Relaxed surfaces of YGeFe5 (P4/nmm)

Miller indices refer to the conventional cell with roughly a = 4.0 Å, c = 12.4 Å. A slab's termination, or an adsorbate's site, needn't be the most stable one. Unless it was free, the lattice is the bulk crystal's, which may come from another functional.

A (001) slab (10 Fe, 2 Ge and 2 Y atoms, net moment 25.2 μB), relaxed in r2SCAN:
14
Lattice="4.1481 0 0 0 4.1481 0 0 0 25.0349" pbc="T T F"
Y 3.111 3.111 7.774
Ge 1.037 1.037 8.368
Fe 3.111 1.037 9.808
Fe 1.037 3.111 9.808
Fe 1.037 1.037 11.131
Fe 3.111 3.111 11.111
Fe 3.111 1.037 12.517
Fe 1.037 3.111 12.517
Fe 1.037 1.037 13.924
Fe 3.111 3.111 13.904
Fe 3.111 1.037 15.227
Fe 1.037 3.111 15.227
Ge 3.111 3.111 16.666
Y 1.037 1.037 17.261

A (102) slab (40 Fe, 8 Ge and 8 Y atoms, net moment 102.5 μB), relaxed in r2SCAN:
56
Lattice="4.1481 0 0 0 14.6868 0 0 0 31.9997" pbc="T T F"
Ge 3.111 5.133 7.81
Fe 1.037 6.183 8.533
Y 1.037 3.329 8.977
Fe 3.111 7.077 9.483
Fe 1.037 8.209 10.212
Fe 3.111 4.844 10.275
Ge 3.111 2.498 11.032
Fe 1.037 5.894 11.032
Fe 3.111 9.334 10.964
Fe 1.037 10.419 11.606
Fe 1.037 3.622 11.902
Fe 3.111 7.055 11.887
Y 1.037 0.686 12.262
Fe 3.111 4.723 12.71
Fe 1.037 8.22 12.66
Y 3.111 12.191 12.652
Fe 3.111 9.335 13.346
Fe 1.037 5.884 13.525
Fe 3.111 2.444 13.555
Ge 1.037 10.511 14.146
Fe 1.037 3.559 14.335
Fe 3.111 7.063 14.345
Ge 3.111 0.069 14.354
Fe 1.037 8.134 15.107
Fe 1.037 1.294 15.199
Fe 3.111 4.729 15.176
Y 1.037 13.056 15.732
Fe 3.111 2.399 15.999
Fe 1.037 5.886 16.001
Y 3.111 9.916 16.267
Fe 1.037 3.556 16.823
Fe 3.111 6.991 16.801
Fe 3.111 0.151 16.892
Ge 1.037 8.215 17.645
Fe 1.037 1.222 17.655
Fe 3.111 4.725 17.665
Ge 3.111 12.461 17.854
Fe 1.037 5.841 18.445
Fe 3.111 2.401 18.474
Fe 1.037 13.636 18.654
Fe 3.111 0.065 19.34
Fe 1.037 3.562 19.29
Y 1.037 10.781 19.348
Y 3.111 7.599 19.738
Fe 1.037 1.23 20.113
Fe 3.111 4.663 20.098
Fe 3.111 12.553 20.394
Fe 3.111 2.391 20.968
Ge 1.037 5.787 20.968
Fe 1.037 13.638 21.035
Fe 1.037 3.441 21.725
Fe 3.111 0.076 21.788
Fe 1.037 1.208 22.516
Y 3.111 4.956 23.022
Fe 3.111 2.102 23.467
Ge 1.037 3.152 24.189

A (103) slab (40 Fe, 8 Ge and 8 Y atoms, net moment 101.9 μB), relaxed in r2SCAN with the first 34 atoms held:
56
Lattice="4.1481 0 0 0 17.3706 0 0 0 31.4148" pbc="T T F"
Fe 3.111 4.741 12.09
Fe 3.111 2.282 12.538
Fe 1.037 8.116 12.583
Fe 3.111 17.25 13.043
Fe 1.037 5.714 13.089
Ge 3.111 14.739 13.438
Fe 1.037 3.255 13.537
Fe 1.037 0.788 13.977
Fe 3.111 6.631 14.03
Y 3.111 9.622 14.13
Y 1.037 12.772 14.391
Fe 3.111 4.236 14.544
Fe 1.037 15.764 14.49
Fe 3.111 1.769 14.984
Ge 1.037 7.655 15.083
Fe 3.111 16.681 15.432
Fe 1.037 5.145 15.477
Fe 3.111 14.278 15.937
Fe 1.037 2.742 15.983
Ge 3.111 11.767 16.332
Fe 1.037 0.283 16.431
Fe 3.111 3.659 16.924
Fe 1.037 15.187 16.871
Y 3.111 6.651 17.024
Y 1.037 9.8 17.285
Fe 3.111 1.264 17.438
Fe 1.037 12.792 17.384
Fe 3.111 16.168 17.878
Ge 1.037 4.683 17.977
Fe 3.111 13.709 18.326
Fe 1.037 2.173 18.372
Fe 3.111 11.306 18.831
Fe 1.037 17.141 18.877
Fe 1.037 14.682 19.325
Ge 3.111 3.564 7.795
Y 1.037 1.575 8.65
Fe 1.037 4.476 8.69
Fe 3.111 5.205 9.772
Fe 3.111 2.842 10.165
Ge 3.111 0.393 10.549
Fe 1.037 6.21 10.704
Fe 1.037 3.75 11.079
Fe 1.037 1.37 11.569
Y 1.037 15.848 11.577
Fe 3.111 7.15 11.703
Fe 1.037 12.273 19.712
Fe 3.111 0.682 19.846
Y 3.111 3.574 19.838
Fe 3.111 15.673 20.336
Fe 3.111 13.213 20.711
Ge 1.037 1.659 20.866
Fe 1.037 16.581 21.25
Fe 1.037 14.217 21.643
Fe 3.111 14.947 22.725
Y 3.111 0.477 22.765
Ge 1.037 15.858 23.62

A (113) slab (50 Fe, 10 Ge and 10 Y atoms, net moment 133.7 μB), relaxed in r2SCAN with the first 28 atoms held:
70
Lattice="5.8663 0 0 2.9332 14.9768 0 0 0 28.4798" pbc="T T F"
Fe 2.933 6.084 12.057
Fe 5.866 6.093 12.064
Y 5.866 1.56 12.397
Fe 1.467 4.168 12.479
Fe 4.4 4.168 12.479
Ge 2.933 2.118 12.802
Ge 5.866 12.325 12.964
Fe 4.4 10.275 13.288
Fe 7.333 10.275 13.288
Y 2.933 12.884 13.37
Fe 2.933 8.35 13.703
Fe 5.866 8.359 13.709
Fe 1.467 6.36 14.07
Fe 4.4 6.36 14.07
Fe 2.933 4.37 14.438
Fe 5.866 4.361 14.431
Y 5.866 14.813 14.771
Fe 1.467 2.445 14.852
Fe 4.4 2.445 14.852
Ge 5.866 0.395 15.176
Ge 2.933 10.602 15.338
Fe 4.4 8.552 15.662
Fe 7.333 8.552 15.662
Y 5.866 11.16 15.743
Fe 2.933 6.636 16.083
Fe 5.866 6.627 16.076
Fe 1.467 4.637 16.444
Fe 4.4 4.637 16.444
Y 5.866 5.304 7.749
Fe 4.471 7.825 7.864
Fe 7.262 7.825 7.864
Ge 2.933 5.802 8.044
Fe 4.44 9.858 9.376
Fe 7.293 9.858 9.376
Fe 2.933 7.88 9.743
Fe 5.866 7.842 9.761
Y 2.933 3.466 10.04
Fe 1.48 5.917 10.11
Fe 4.386 5.917 10.11
Ge 5.866 3.937 10.448
Ge 2.933 14.004 10.626
Fe 4.407 11.938 10.829
Fe 7.326 11.938 10.829
Y 5.866 14.545 11.066
Fe 2.933 10.072 11.347
Fe 5.866 10.059 11.362
Fe 4.393 8.076 11.746
Fe 7.34 8.076 11.746
Fe 2.933 2.636 16.755
Fe 5.866 2.647 16.762
Fe 1.469 0.675 17.225
Fe 4.397 0.675 17.225
Y 2.933 13.155 17.164
Ge 5.866 13.615 17.577
Ge 5.866 8.787 17.692
Fe 1.477 6.796 18.053
Fe 4.389 6.796 18.053
Y 2.933 9.289 18.078
Fe 2.933 4.879 18.429
Fe 5.866 4.902 18.464
Fe 1.468 2.894 18.741
Fe 4.398 2.894 18.741
Fe 2.933 0.866 19.039
Fe 5.866 0.966 19.053
Ge 2.933 7.028 20.126
Fe 1.493 5.005 20.446
Fe 4.374 5.005 20.446
Y 5.866 7.524 20.401
Fe 2.933 3.077 20.634
Fe 5.866 3.159 20.626

A (113) slab (50 Fe, 10 Ge and 10 Y atoms, net moment 132.8 μB), relaxed in r2SCAN with the first 40 atoms held:
70
Lattice="5.8663 0 0 2.9332 14.9768 0 0 0 30.5136" pbc="T T F"
Fe 2.933 6.084 12.057
Fe 5.866 6.093 12.064
Y 5.866 1.56 12.397
Fe 1.467 4.168 12.479
Fe 4.4 4.168 12.479
Ge 2.933 2.118 12.802
Ge 5.866 12.325 12.964
Fe 4.4 10.275 13.288
Fe 7.333 10.275 13.288
Y 2.933 12.884 13.37
Fe 2.933 8.35 13.703
Fe 5.866 8.359 13.709
Fe 1.467 6.36 14.07
Fe 4.4 6.36 14.07
Fe 2.933 4.37 14.438
Fe 5.866 4.361 14.431
Y 5.866 14.813 14.771
Fe 1.467 2.445 14.852
Fe 4.4 2.445 14.852
Ge 5.866 0.395 15.176
Ge 2.933 10.602 15.338
Fe 4.4 8.552 15.662
Fe 7.333 8.552 15.662
Y 5.866 11.16 15.743
Fe 2.933 6.636 16.083
Fe 5.866 6.627 16.076
Fe 1.467 4.637 16.444
Fe 4.4 4.637 16.444
Fe 2.933 2.637 16.804
Fe 5.866 2.647 16.811
Y 2.933 13.09 17.144
Fe 1.467 0.721 17.226
Fe 4.4 0.721 17.226
Ge 5.866 13.648 17.549
Ge 5.866 8.879 17.711
Fe 1.467 6.829 18.035
Fe 4.4 6.829 18.035
Y 2.933 9.437 18.117
Fe 2.933 4.903 18.45
Fe 5.866 4.913 18.456
Y 5.866 5.353 7.835
Ge 2.933 5.729 8.055
Fe 2.933 7.748 9.717
Fe 5.866 7.812 9.874
Y 2.933 3.442 10.055
Fe 1.468 5.939 10.081
Fe 4.398 5.939 10.081
Ge 5.866 3.878 10.427
Fe 2.933 9.968 11.428
Fe 5.866 10.103 11.475
Fe 4.393 8.079 11.736
Fe 7.34 8.079 11.736
Fe 1.461 2.924 18.767
Fe 4.406 2.924 18.767
Fe 2.933 0.941 19.153
Fe 5.866 0.922 19.167
Fe 4.387 14.075 19.579
Fe 7.345 14.075 19.579
Ge 2.933 7.133 20.084
Fe 1.468 5.101 20.392
Fe 4.399 5.101 20.392
Y 5.866 7.563 20.459
Fe 2.933 3.151 20.749
Fe 5.866 3.137 20.759
Fe 1.477 1.153 21.141
Fe 4.389 1.153 21.141
Ge 5.866 5.214 22.443
Fe 1.544 3.187 22.641
Fe 4.322 3.187 22.641
Y 2.933 5.715 22.753
